Relaxed surfaces of Zr23ScN32 (Pm)

Miller indices refer to the conventional cell with roughly a = 9.8 Å, b = 6.6 Å, c = 10.8 Å, beta = 90.0°. A slab's termination, or an adsorbate's site, needn't be the most stable one. Unless it was free, the lattice is the bulk crystal's, which may come from another functional.

A (100) slab (32 N, 1 Sc and 23 Zr atoms), relaxed in r2SCAN with the first 24 atoms held:
56
Lattice="6.5636 0 0 0 10.8313 0 0 0 25.1329" pbc="T T F"
Zr 1.635 9.485 10.779
Zr 4.929 9.485 10.779
Zr 1.637 4.413 11.133
Zr 4.927 4.413 11.133
N 0 5.712 11.134
N 3.282 5.722 11.118
N 0 0.215 11.513
N 3.282 0.219 11.517
Zr 1.639 1.611 12.373
Zr 4.924 1.611 12.373
N 0 3.093 12.42
N 3.282 3.1 12.42
Zr 0 7.013 12.726
Zr 3.282 7.025 12.734
N 1.638 8.514 12.683
N 4.925 8.514 12.683
N 1.644 5.63 13.6
N 4.92 5.63 13.6
N 1.638 0.304 13.992
N 4.926 0.304 13.992
Zr 0 9.822 13.961
Zr 3.282 9.828 13.952
Zr 0 4.075 14.326
Zr 3.282 4.073 14.316
N 0 2.424 7.56
N 3.282 2.436 7.571
Zr 1.637 3.448 8.077
Zr 4.926 3.448 8.077
N 1.647 5.432 8.796
N 4.917 5.432 8.796
N 1.644 10.685 9.024
N 4.919 10.685 9.024
Zr 0 1.031 9.256
Zr 3.282 1.035 9.267
Sc 0 6.565 9.289
Zr 3.282 6.561 9.267
N 1.634 2.646 10.001
N 4.929 2.646 10.001
N 0 8.289 10.311
N 3.282 8.302 10.267
N 1.641 2.897 14.88
N 4.923 2.897 14.88
N 0 8.124 15.145
N 3.282 8.12 15.131
Zr 1.64 1.166 15.845
Zr 4.923 1.166 15.845
Zr 1.642 6.46 15.85
Zr 4.922 6.46 15.85
N 0 5.29 16.072
N 3.282 5.29 16.072
N 0 0.098 16.447
N 3.282 0.097 16.441
Zr 0 8.874 17.072
Zr 3.282 8.874 17.063
N 1.643 7.856 17.566
N 4.921 7.856 17.566

A (100) slab (32 N, 1 Sc and 23 Zr atoms), relaxed in r2SCAN with the first 28 atoms held:
56
Lattice="6.5636 0 0 0 10.8313 0 0 0 25.1329" pbc="T T F"
N 1.643 7.856 6.317
N 4.921 7.856 6.317
Zr 0 8.874 6.811
Zr 3.282 8.874 6.82
N 0 0.098 7.436
N 3.282 0.097 7.442
N 0 5.29 7.811
N 3.282 5.29 7.811
Zr 1.64 1.166 8.038
Zr 4.923 1.166 8.038
Zr 1.642 6.46 8.032
Zr 4.922 6.46 8.032
N 0 8.124 8.738
N 3.282 8.12 8.752
N 1.641 2.897 9.003
N 4.923 2.897 9.003
Zr 0 4.075 9.557
Zr 3.282 4.073 9.567
N 1.638 0.304 9.891
N 4.926 0.304 9.891
Zr 0 9.822 9.922
Zr 3.282 9.828 9.931
N 1.644 5.63 10.283
N 4.92 5.63 10.283
Zr 3.282 7.025 11.149
Zr 0 7.013 11.157
N 1.638 8.514 11.2
N 4.925 8.514 11.2
N 0 3.115 11.538
N 3.282 3.118 11.54
Zr 1.64 1.575 11.588
Zr 4.923 1.575 11.588
N 3.282 0.293 12.343
N 0 0.284 12.351
Zr 1.63 4.375 12.628
Zr 4.934 4.375 12.628
N 0 5.662 12.757
N 3.282 5.67 12.763
Zr 1.628 9.49 13.21
Zr 4.936 9.49 13.21
N 0 8.302 13.621
N 3.282 8.322 13.66
N 1.633 2.67 13.89
N 4.931 2.67 13.89
Zr 3.282 1.098 14.645
Sc 0 6.545 14.612
Zr 3.282 6.538 14.618
Zr 0 1.096 14.66
N 1.644 10.73 14.88
N 4.92 10.73 14.88
N 1.647 5.524 15.247
N 4.917 5.524 15.247
Zr 1.638 3.514 15.807
Zr 4.926 3.514 15.807
N 0 2.482 16.326
N 3.282 2.492 16.312

A (100) slab with O added as an adsorbate (32 N, 1 O, 1 Sc and 23 Zr atoms), relaxed in r2SCAN with the first 28 atoms held:
57
Lattice="6.5636 0 0 0 10.8313 0 0 0 25.1329" pbc="T T F"
N 0 2.424 6.31
N 3.282 2.436 6.321
Zr 1.637 3.448 6.827
Zr 4.926 3.448 6.827
N 1.647 5.432 7.546
N 4.917 5.432 7.546
N 1.644 10.685 7.774
N 4.919 10.685 7.774
Zr 0 1.031 8.006
Zr 3.282 1.035 8.017
Sc 0 6.565 8.039
Zr 3.282 6.561 8.017
N 1.634 2.646 8.751
N 4.929 2.646 8.751
N 3.282 8.302 9.017
N 0 8.289 9.061
Zr 1.635 9.485 9.529
Zr 4.929 9.485 9.529
Zr 1.637 4.413 9.883
Zr 4.927 4.413 9.883
N 0 5.712 9.884
N 3.282 5.722 9.868
N 0 0.215 10.263
N 3.282 0.219 10.267
Zr 1.639 1.611 11.123
Zr 4.924 1.611 11.123
N 0 3.093 11.17
N 3.282 3.1 11.17
Zr 0 7.049 11.444
N 1.658 8.533 11.526
N 4.906 8.533 11.526
Zr 3.282 6.953 11.596
N 1.615 5.714 12.334
N 4.948 5.714 12.334
Zr 0 9.821 12.497
Zr 3.282 9.79 12.716
N 1.622 0.244 12.753
N 4.941 0.244 12.753
Zr 0 4.2 13.054
N 1.513 2.79 13.275
N 5.051 2.79 13.275
Zr 3.282 3.869 13.365
N 0 8.164 13.849
N 3.282 7.948 13.869
Zr 1.714 1.228 14.628
Zr 4.849 1.228 14.628
Zr 1.629 6.519 14.586
Zr 4.935 6.519 14.586
N 0 5.246 14.829
N 3.282 5.337 14.852
N 3.282 10.628 14.866
O 3.282 2.451 15.196
N 0 0.34 15.454
Zr 0 9.029 15.733
Zr 3.282 8.832 15.808
N 1.574 7.901 16.265
N 4.99 7.901 16.265

A (100) slab (32 N, 1 Sc and 23 Zr atoms), relaxed in r2SCAN with the first 28 atoms held:
56
Lattice="6.5636 0 0 0 10.8313 0 0 0 25.1329" pbc="T T F"
N 0 2.424 6.31
N 3.282 2.436 6.321
Zr 1.637 3.448 6.827
Zr 4.926 3.448 6.827
N 1.647 5.432 7.546
N 4.917 5.432 7.546
N 1.644 10.685 7.774
N 4.919 10.685 7.774
Zr 0 1.031 8.006
Zr 3.282 1.035 8.017
Sc 0 6.565 8.039
Zr 3.282 6.561 8.017
N 1.634 2.646 8.751
N 4.929 2.646 8.751
N 3.282 8.302 9.017
N 0 8.289 9.061
Zr 1.635 9.485 9.529
Zr 4.929 9.485 9.529
Zr 1.637 4.413 9.883
Zr 4.927 4.413 9.883
N 0 5.712 9.884
N 3.282 5.722 9.868
N 0 0.215 10.263
N 3.282 0.219 10.267
Zr 1.639 1.611 11.123
Zr 4.924 1.611 11.123
N 0 3.093 11.17
N 3.282 3.1 11.17
Zr 0 7.041 11.417
Zr 3.282 7.019 11.472
N 1.648 8.596 11.535
N 4.916 8.596 11.535
N 1.647 5.79 12.302
N 4.917 5.79 12.302
Zr 3.282 9.822 12.54
Zr 0 9.821 12.554
N 1.64 0.315 12.812
N 4.924 0.315 12.812
Zr 0 4.221 13.19
Zr 3.282 4.212 13.2
N 1.639 3.052 13.741
N 4.925 3.052 13.741
N 3.282 8.29 13.947
N 0 8.303 13.959
Zr 1.64 1.259 14.644
Zr 4.923 1.259 14.644
Zr 1.641 6.708 14.63
Zr 4.922 6.708 14.63
N 0 5.501 14.814
N 3.282 5.5 14.822
N 0 0.381 15.485
N 3.282 0.382 15.482
Zr 0 9.115 15.868
Zr 3.282 9.115 15.857
N 1.643 8.071 16.339
N 4.921 8.071 16.339

A (101) slab (64 N, 2 Sc and 46 Zr atoms), relaxed in r2SCAN with the first 64 atoms held:
112
Lattice="6.5636 0 0 0 14.6088 0 0 0 30.1757" pbc="T T F"
N 1.638 8.049 11.321
N 4.925 8.049 11.321
Zr 0 9.876 11.395
Zr 3.282 9.874 11.384
N 0 0 11.641
N 3.282 0.005 11.639
Zr 1.639 12.787 11.583
Zr 4.925 12.787 11.583
N 0 4.93 12.045
N 3.282 4.927 12.026
Zr 0 6.962 12.357
Zr 3.282 6.977 12.354
N 0 11.789 12.445
N 3.282 11.784 12.424
Zr 1.637 3.964 12.913
Zr 4.927 3.964 12.913
N 0 9.104 13.441
N 3.282 9.073 13.425
N 1.636 1.849 13.502
N 4.928 1.849 13.502
Zr 0 0.537 13.706
Zr 3.282 0.55 13.706
N 1.644 6.52 13.932
N 4.92 6.52 13.932
N 1.649 13.534 14.201
N 4.915 13.534 14.201
Zr 0 11.869 14.542
Zr 3.282 11.913 14.499
N 3.282 3.85 14.748
Zr 1.64 8.765 14.712
Zr 4.923 8.765 14.712
N 0 3.845 14.753
N 1.666 10.762 15.427
N 4.898 10.762 15.427
Zr 0 5.85 15.512
Zr 3.282 5.842 15.506
Zr 1.639 2.712 15.71
Zr 4.924 2.712 15.71
N 0 1.099 16.005
N 3.282 1.105 16.004
N 0 8.044 16.261
N 3.282 8.086 16.275
Zr 1.635 14.056 16.505
Zr 4.929 14.056 16.505
N 0 12.781 16.679
N 3.282 12.764 16.711
N 1.644 5.493 16.776
N 4.92 5.493 16.776
Sc 0 10.648 17.299
Zr 3.282 10.631 17.276
N 1.638 2.824 17.787
N 4.926 2.824 17.787
Zr 1.637 7.654 17.858
Zr 4.927 7.654 17.858
N 1.646 9.681 18.176
N 4.917 9.681 18.176
N 1.638 0.001 18.569
N 4.925 0.001 18.569
Zr 0 1.828 18.643
Zr 3.282 1.826 18.633
Zr 1.639 4.738 18.831
Zr 4.925 4.738 18.831
N 0 6.56 18.89
N 3.282 6.565 18.888
N 0 11.776 7.633
N 3.282 11.79 7.638
Zr 0 13.708 8.4
Zr 3.282 13.72 8.405
Zr 1.644 10.722 8.464
Zr 4.919 10.722 8.464
N 0 9.082 8.835
N 3.282 9.091 8.839
N 0 1.147 8.997
N 3.282 1.183 9.005
N 3.282 6.163 9.349
Zr 1.627 7.544 9.303
Zr 4.937 7.544 9.303
N 0 6.206 9.381
N 1.642 13.431 9.523
N 4.921 13.431 9.523
Zr 3.282 4.219 10.092
Sc 0 4.267 10.111
Zr 1.638 1.117 10.366
Zr 4.925 1.117 10.366
N 1.637 10.872 10.529
N 4.927 10.872 10.529
N 1.639 3.204 10.754
N 4.925 3.204 10.754
N 0 11.406 19.53
N 3.282 11.411 19.462
N 0 3.743 19.695
N 3.282 3.746 19.687
Zr 0 13.512 19.876
Zr 3.282 13.52 19.867
Zr 1.642 10.357 20.105
Zr 4.922 10.357 20.105
N 0 1.184 20.704
N 3.282 1.192 20.697
Zr 0 7.037 20.915
Zr 3.282 7.034 20.913
N 1.641 8.442 20.864
N 4.923 8.442 20.864
N 1.648 13.45 21.221
N 4.916 13.45 21.221
N 1.641 5.545 21.374
N 4.923 5.545 21.374
Zr 1.643 0.902 21.822
Zr 4.921 0.902 21.822
Zr 0 3.874 21.763
Zr 3.282 3.871 21.757
N 1.641 2.836 22.587
N 4.922 2.836 22.587

A (101) slab (64 N, 2 Sc and 46 Zr atoms), relaxed in r2SCAN with the first 56 atoms held:
112
Lattice="6.5636 0 0 0 14.6088 0 0 0 30.1757" pbc="T T F"
N 0 11.776 6.383
N 3.282 11.79 6.388
Zr 1.644 10.722 7.214
Zr 4.919 10.722 7.214
Zr 0 13.708 7.15
Zr 3.282 13.72 7.155
N 0 9.082 7.585
N 3.282 9.091 7.589
N 0 1.147 7.747
N 3.282 1.183 7.755
N 0 6.206 8.131
N 3.282 6.163 8.099
Zr 1.627 7.544 8.053
Zr 4.937 7.544 8.053
N 1.642 13.431 8.273
N 4.921 13.431 8.273
Zr 3.282 4.219 8.842
Sc 0 4.267 8.861
Zr 1.638 1.117 9.116
Zr 4.925 1.117 9.116
N 1.637 10.872 9.279
N 4.927 10.872 9.279
N 1.639 3.204 9.504
N 4.925 3.204 9.504
N 1.638 8.049 10.071
N 4.925 8.049 10.071
Zr 0 9.876 10.145
Zr 3.282 9.874 10.134
Zr 1.639 12.787 10.333
Zr 4.925 12.787 10.333
N 0 0 10.391
N 3.282 0.005 10.389
N 0 4.93 10.795
N 3.282 4.927 10.776
Zr 0 6.962 11.107
Zr 3.282 6.977 11.104
N 0 11.789 11.195
N 3.282 11.784 11.174
Zr 1.637 3.964 11.663
Zr 4.927 3.964 11.663
N 0 9.104 12.191
N 3.282 9.073 12.175
N 1.636 1.849 12.252
N 4.928 1.849 12.252
Zr 0 0.537 12.456
Zr 3.282 0.55 12.456
N 1.644 6.52 12.682
N 4.92 6.52 12.682
N 1.649 13.534 12.951
N 4.915 13.534 12.951
Zr 3.282 11.913 13.249
Zr 0 11.869 13.292
N 0 3.845 13.503
N 3.282 3.85 13.498
Zr 1.64 8.765 13.462
Zr 4.923 8.765 13.462
N 1.667 10.755 14.197
N 4.896 10.755 14.197
Zr 0 5.848 14.26
Zr 3.282 5.84 14.251
Zr 1.639 2.685 14.446
Zr 4.924 2.685 14.446
N 0 1.101 14.792
N 3.282 1.107 14.787
N 0 8.062 15.002
N 3.282 8.108 15.02
Zr 1.633 14.042 15.342
Zr 4.931 14.042 15.342
N 1.645 5.585 15.543
N 4.919 5.585 15.543
N 3.282 12.733 15.483
N 0 12.751 15.452
Sc 0 10.689 16.039
Zr 3.282 10.671 16.014
N 1.64 2.878 16.497
N 4.924 2.878 16.497
Zr 1.636 7.647 16.553
Zr 4.927 7.647 16.553
N 1.64 9.704 16.91
N 4.923 9.704 16.91
N 1.64 0.08 17.338
N 4.924 0.08 17.338
Zr 0 1.806 17.294
Zr 3.282 1.809 17.29
Zr 1.641 4.752 17.614
Zr 4.922 4.752 17.614
N 0 6.652 17.671
N 3.282 6.652 17.669
N 3.282 11.444 18.25
N 0 11.443 18.322
N 0 3.753 18.421
N 3.282 3.754 18.419
Zr 0 13.537 18.688
Zr 3.282 13.544 18.68
Zr 1.641 10.357 18.84
Zr 4.922 10.357 18.84
N 0 1.239 19.42
N 3.282 1.242 19.416
Zr 0 7.1 19.679
Zr 3.282 7.098 19.676
N 1.641 8.485 19.697
N 4.923 8.485 19.697
N 1.647 13.513 19.999
N 4.916 13.513 19.999
N 1.641 5.561 20.095
N 4.923 5.561 20.095
Zr 1.642 0.979 20.544
Zr 4.922 0.979 20.544
Zr 0 3.922 20.492
Zr 3.282 3.921 20.491
N 1.641 2.892 21.334
N 4.922 2.892 21.334

A (101) slab (64 N, 2 Sc and 46 Zr atoms), relaxed in r2SCAN with the first 56 atoms held:
112
Lattice="6.5636 0 0 0 14.6088 0 0 0 30.1757" pbc="T T F"
N 1.641 2.836 6.338
N 4.922 2.836 6.338
Zr 1.643 0.902 7.104
Zr 4.921 0.902 7.104
Zr 0 3.874 7.162
Zr 3.282 3.871 7.169
N 1.641 5.545 7.552
N 4.923 5.545 7.552
N 1.648 13.45 7.704
N 4.916 13.45 7.704
Zr 0 7.037 8.011
Zr 3.282 7.034 8.013
N 1.641 8.442 8.062
N 4.923 8.442 8.062
N 0 1.184 8.222
N 3.282 1.192 8.228
Zr 1.642 10.357 8.82
Zr 4.922 10.357 8.82
Zr 0 13.512 9.05
Zr 3.282 13.52 9.059
N 0 3.743 9.231
N 3.282 3.746 9.238
N 0 11.406 9.396
N 3.282 11.411 9.463
N 0 6.56 10.036
N 3.282 6.565 10.038
Zr 1.639 4.738 10.095
Zr 4.925 4.738 10.095
Zr 0 1.828 10.282
Zr 3.282 1.826 10.293
N 1.638 0.001 10.357
N 4.925 0.001 10.357
N 1.646 9.681 10.75
N 4.917 9.681 10.75
N 1.638 2.824 11.138
N 4.926 2.824 11.138
Zr 1.637 7.654 11.068
Zr 4.927 7.654 11.068
Sc 0 10.648 11.627
Zr 3.282 10.631 11.65
N 1.644 5.493 12.15
N 4.92 5.493 12.15
N 0 12.781 12.247
N 3.282 12.764 12.215
Zr 1.635 14.056 12.421
Zr 4.929 14.056 12.421
N 0 8.044 12.664
N 3.282 8.086 12.651
N 0 1.099 12.92
N 3.282 1.105 12.921
Zr 1.639 2.712 13.216
Zr 4.924 2.712 13.216
Zr 0 5.85 13.414
Zr 3.282 5.842 13.42
N 1.666 10.762 13.498
N 4.898 10.762 13.498
N 0 3.85 14.186
N 3.282 3.856 14.192
Zr 1.637 8.764 14.223
Zr 4.926 8.764 14.223
Zr 0 11.892 14.37
Zr 3.282 11.927 14.415
N 1.648 13.529 14.754
N 4.916 13.529 14.754
N 1.647 6.509 14.983
N 4.917 6.509 14.983
Zr 0 0.55 15.289
Zr 3.282 0.56 15.292
N 1.637 1.874 15.442
N 4.927 1.874 15.442
N 0 9.028 15.506
N 3.282 9.012 15.512
Zr 1.634 3.928 16.012
Zr 4.929 3.928 16.012
N 0 11.741 16.441
Zr 3.282 6.983 16.511
N 3.282 11.736 16.464
Zr 0 6.959 16.552
N 0 4.911 16.853
N 3.282 4.916 16.887
Zr 1.638 12.81 17.242
Zr 4.925 12.81 17.242
N 0 14.537 17.286
N 3.282 14.542 17.288
N 1.647 7.976 17.632
N 4.917 7.976 17.632
Zr 0 9.871 17.568
Zr 3.282 9.864 17.583
N 1.64 3.184 18.193
N 4.923 3.184 18.193
N 1.636 10.872 18.381
N 4.927 10.872 18.381
Zr 1.639 1.103 18.598
Zr 4.925 1.103 18.598
Zr 3.282 4.228 18.822
Sc 0 4.259 18.803
N 1.642 13.394 19.36
N 4.922 13.394 19.36
N 0 6.173 19.593
Zr 1.63 7.497 19.636
Zr 4.934 7.497 19.636
N 3.282 6.126 19.671
N 0 1.112 19.93
N 3.282 1.139 19.925
N 0 9.071 20.069
N 3.282 9.083 20.055
Zr 1.643 10.692 20.447
Zr 4.921 10.692 20.447
Zr 0 13.657 20.483
Zr 3.282 13.665 20.48
N 0 11.744 21.284
N 3.282 11.753 21.28

A (101) slab with O added as an adsorbate (64 N, 1 O, 2 Sc and 46 Zr atoms), relaxed in r2SCAN with the first 56 atoms held:
113
Lattice="6.5636 0 0 0 14.6088 0 0 0 30.1757" pbc="T T F"
N 1.641 2.836 6.338
N 4.922 2.836 6.338
Zr 1.643 0.902 7.104
Zr 4.921 0.902 7.104
Zr 0 3.874 7.162
Zr 3.282 3.871 7.169
N 1.641 5.545 7.552
N 4.923 5.545 7.552
N 1.648 13.45 7.704
N 4.916 13.45 7.704
Zr 0 7.037 8.011
Zr 3.282 7.034 8.013
N 1.641 8.442 8.062
N 4.923 8.442 8.062
N 0 1.184 8.222
N 3.282 1.192 8.228
Zr 1.642 10.357 8.82
Zr 4.922 10.357 8.82
Zr 0 13.512 9.05
Zr 3.282 13.52 9.059
N 0 3.743 9.231
N 3.282 3.746 9.238
N 0 11.406 9.396
N 3.282 11.411 9.463
N 0 6.56 10.036
N 3.282 6.565 10.038
Zr 1.639 4.738 10.095
Zr 4.925 4.738 10.095
Zr 0 1.828 10.282
Zr 3.282 1.826 10.293
N 1.638 0.001 10.357
N 4.925 0.001 10.357
N 1.646 9.681 10.75
N 4.917 9.681 10.75
N 1.638 2.824 11.138
N 4.926 2.824 11.138
Zr 1.637 7.654 11.068
Zr 4.927 7.654 11.068
Sc 0 10.648 11.627
Zr 3.282 10.631 11.65
N 1.644 5.493 12.15
N 4.92 5.493 12.15
N 0 12.781 12.247
N 3.282 12.764 12.215
Zr 1.635 14.056 12.421
Zr 4.929 14.056 12.421
N 0 8.044 12.664
N 3.282 8.086 12.651
N 0 1.099 12.92
N 3.282 1.105 12.921
Zr 1.639 2.712 13.216
Zr 4.924 2.712 13.216
Zr 0 5.85 13.414
Zr 3.282 5.842 13.42
N 1.666 10.762 13.498
N 4.898 10.762 13.498
N 0.007 3.82 14.221
N 3.287 3.823 14.212
Zr 1.633 8.764 14.209
Zr 4.909 8.757 14.214
Zr 6.549 11.861 14.334
Zr 3.29 11.919 14.377
N 4.899 13.581 14.742
N 1.631 13.509 14.785
N 1.67 6.515 14.99
N 4.916 6.533 14.983
Zr -0.001 0.534 15.248
Zr 3.323 0.551 15.225
N 3.273 9.022 15.518
N 6.56 9.067 15.494
N 1.655 1.841 15.691
N 4.929 1.828 15.659
Zr 1.678 4.013 16.015
Zr 4.989 3.979 16.037
N 3.273 11.737 16.424
N 6.468 11.733 16.408
Zr 6.554 7.058 16.501
Zr 3.278 6.988 16.559
N 0.046 5.044 16.826
N 3.346 4.913 16.904
Zr 1.579 12.803 17.035
Zr 4.894 12.816 17.306
N 0.094 14.465 17.263
N 3.262 14.468 17.275
Zr 3.18 9.926 17.535
N 4.897 8.044 17.638
N 1.63 8.06 17.643
Zr 6.472 9.913 17.606
Zr 1.727 1.257 18.067
N 1.614 3.323 18.147
Zr 4.92 1.182 18.25
N 5.106 3.275 18.15
N 1.538 11.045 18.374
N 4.815 10.964 18.387
Sc 0.062 4.474 18.767
Zr 3.35 4.106 18.882
N 5.005 13.749 19.41
N 3.357 1.607 19.488
N 3.224 6.112 19.562
Zr 1.618 7.529 19.641
Zr 4.914 7.557 19.645
N 6.513 6.27 19.736
N 0.192 1.019 19.82
N 6.445 9.157 19.946
N 1.188 0.283 20.045
N 3.157 9.159 20.173
Zr 1.475 10.717 20.409
Zr 4.684 10.789 20.408
Zr 3.304 14.146 20.531
N 3.011 12.089 20.79
Zr 6.167 13.722 21.109
N 6.372 11.756 21.272
O 4.556 14.407 22.017

A (101) slab with O added as an adsorbate (64 N, 1 O, 2 Sc and 46 Zr atoms), relaxed in r2SCAN with the first 56 atoms held:
113
Lattice="6.5636 0 0 0 14.6088 0 0 0 30.1757" pbc="T T F"
N 0 11.776 6.383
N 3.282 11.79 6.388
Zr 1.644 10.722 7.214
Zr 4.919 10.722 7.214
Zr 0 13.708 7.15
Zr 3.282 13.72 7.155
N 0 9.082 7.585
N 3.282 9.091 7.589
N 0 1.147 7.747
N 3.282 1.183 7.755
N 0 6.206 8.131
N 3.282 6.163 8.099
Zr 1.627 7.544 8.053
Zr 4.937 7.544 8.053
N 1.642 13.431 8.273
N 4.921 13.431 8.273
Zr 3.282 4.219 8.842
Sc 0 4.267 8.861
Zr 1.638 1.117 9.116
Zr 4.925 1.117 9.116
N 1.637 10.872 9.279
N 4.927 10.872 9.279
N 1.639 3.204 9.504
N 4.925 3.204 9.504
N 1.638 8.049 10.071
N 4.925 8.049 10.071
Zr 0 9.876 10.145
Zr 3.282 9.874 10.134
Zr 1.639 12.787 10.333
Zr 4.925 12.787 10.333
N 0 0 10.391
N 3.282 0.005 10.389
N 0 4.93 10.795
N 3.282 4.927 10.776
Zr 0 6.962 11.107
Zr 3.282 6.977 11.104
N 0 11.789 11.195
N 3.282 11.784 11.174
Zr 1.637 3.964 11.663
Zr 4.927 3.964 11.663
N 0 9.104 12.191
N 3.282 9.073 12.175
N 1.636 1.849 12.252
N 4.928 1.849 12.252
Zr 0 0.537 12.456
Zr 3.282 0.55 12.456
N 1.644 6.52 12.682
N 4.92 6.52 12.682
N 1.649 13.534 12.951
N 4.915 13.534 12.951
Zr 3.282 11.913 13.249
Zr 0 11.869 13.292
N 0 3.845 13.503
N 3.282 3.85 13.498
Zr 1.64 8.765 13.462
Zr 4.923 8.765 13.462
Zr 3.282 5.837 14.246
N 1.667 10.757 14.198
N 4.897 10.757 14.197
Zr 6.563 5.842 14.253
Zr 1.642 2.687 14.459
Zr 4.92 2.685 14.459
N 3.281 1.092 14.747
N 6.563 1.097 14.771
N 0 8.061 15.009
N 3.283 8.103 15.025
Zr 1.637 14.057 15.321
Zr 4.929 14.056 15.321
N 1.644 5.575 15.535
N 4.919 5.577 15.536
N 3.283 12.74 15.495
N 0.001 12.761 15.473
Sc 0.004 10.686 16.04
Zr 3.285 10.672 16.015
N 1.648 2.864 16.505
N 4.91 2.864 16.505
Zr 1.634 7.645 16.555
Zr 4.929 7.649 16.559
N 1.646 9.697 16.906
N 4.925 9.702 16.908
N 1.642 0.109 17.309
N 4.924 0.108 17.31
Zr 6.561 1.812 17.34
Zr 3.279 1.801 17.407
Zr 1.639 4.744 17.591
Zr 4.917 4.743 17.588
N -0.001 6.625 17.658
N 3.281 6.613 17.662
N 3.283 11.424 18.226
N 0.008 11.425 18.296
N 3.279 3.722 18.411
N 6.559 3.737 18.392
Zr 0.004 13.542 18.571
Zr 3.289 13.542 18.597
Zr 1.644 10.35 18.842
Zr 4.927 10.36 18.846
N 6.563 1.174 19.457
N 3.273 1.161 19.558
Zr 3.281 7.057 19.672
Zr 6.563 7.066 19.672
N 1.639 8.466 19.667
N 4.919 8.469 19.657
N 1.656 13.449 19.868
N 4.919 13.43 19.864
N 1.633 5.552 20.066
N 4.924 5.552 20.075
Zr 6.553 3.86 20.446
Zr 3.273 3.838 20.467
Zr 1.49 0.81 20.821
Zr 5.068 0.788 20.812
N 1.636 2.888 21.268
N 4.907 2.873 21.255
O 6.557 0.365 22.05

A (101) slab (64 N, 2 Sc and 46 Zr atoms), relaxed in r2SCAN with the first 56 atoms held:
112
Lattice="6.5636 0 0 0 14.6088 0 0 0 30.1757" pbc="T T F"
N 1.641 2.836 6.338
N 4.922 2.836 6.338
Zr 1.643 0.902 7.104
Zr 4.921 0.902 7.104
Zr 0 3.874 7.162
Zr 3.282 3.871 7.169
N 1.641 5.545 7.552
N 4.923 5.545 7.552
N 1.648 13.45 7.704
N 4.916 13.45 7.704
Zr 0 7.037 8.011
Zr 3.282 7.034 8.013
N 1.641 8.442 8.062
N 4.923 8.442 8.062
N 0 1.184 8.222
N 3.282 1.192 8.228
Zr 1.642 10.357 8.82
Zr 4.922 10.357 8.82
Zr 0 13.512 9.05
Zr 3.282 13.52 9.059
N 0 3.743 9.231
N 3.282 3.746 9.238
N 0 11.406 9.396
N 3.282 11.411 9.463
N 0 6.56 10.036
N 3.282 6.565 10.038
Zr 1.639 4.738 10.095
Zr 4.925 4.738 10.095
Zr 0 1.828 10.282
Zr 3.282 1.826 10.293
N 1.638 0.001 10.357
N 4.925 0.001 10.357
N 1.646 9.681 10.75
N 4.917 9.681 10.75
N 1.638 2.824 11.138
N 4.926 2.824 11.138
Zr 1.637 7.654 11.068
Zr 4.927 7.654 11.068
Sc 0 10.648 11.627
Zr 3.282 10.631 11.65
N 1.644 5.493 12.15
N 4.92 5.493 12.15
N 0 12.781 12.247
N 3.282 12.764 12.215
Zr 1.635 14.056 12.421
Zr 4.929 14.056 12.421
N 0 8.044 12.664
N 3.282 8.086 12.651
N 0 1.099 12.92
N 3.282 1.105 12.921
Zr 1.639 2.712 13.216
Zr 4.924 2.712 13.216
Zr 0 5.85 13.414
Zr 3.282 5.842 13.42
N 1.666 10.762 13.498
N 4.898 10.762 13.498
N 0.013 3.824 14.225
N 3.28 3.836 14.218
Zr 1.646 8.762 14.21
Zr 4.934 8.758 14.215
Zr 6.556 11.87 14.314
Zr 3.29 11.921 14.368
N 1.636 13.524 14.769
N 4.894 13.562 14.77
N 1.673 6.511 15.003
N 4.934 6.53 14.99
Zr 3.299 0.553 15.257
Zr 6.548 0.566 15.255
N 0.01 9.038 15.505
N 3.288 9.008 15.513
N 4.906 1.849 15.563
N 1.657 1.852 15.708
Zr 1.686 4.007 16.022
Zr 4.989 3.952 16.036
N 3.263 11.703 16.401
N 6.523 11.684 16.383
Zr 0.005 7.033 16.522
Zr 3.304 7.025 16.53
N 0.042 4.994 16.85
N 3.359 4.948 16.896
Zr 1.57 12.827 16.999
Zr 4.921 12.794 17.202
N 0.042 14.475 17.22
N 3.197 14.389 17.356
N 4.928 8.041 17.638
Zr 0 9.919 17.61
Zr 3.233 9.934 17.553
N 1.652 8.095 17.651
Zr 1.666 1.256 18.179
N 5.041 3.229 18.216
N 1.68 3.327 18.206
N 4.886 10.893 18.336
Zr 4.97 1.113 18.465
N 1.631 11.179 18.488
Zr 3.364 4.267 18.84
Sc 0.057 4.408 18.797
N 4.97 13.42 19.288
N 3.277 6.186 19.614
Zr 1.637 7.56 19.641
Zr 4.944 7.573 19.639
N 3.349 1.163 19.668
N 6.553 6.262 19.671
N 0.182 0.986 19.785
Zr 2.934 13.65 19.81
N 1.035 14.48 19.878
N 6.54 9.164 19.991
N 3.236 9.166 20.14
Zr 4.817 10.795 20.386
Zr 1.58 10.692 20.497
Zr 6.031 13.686 20.913
N 3.178 12.006 21.043
N 6.483 11.795 21.301
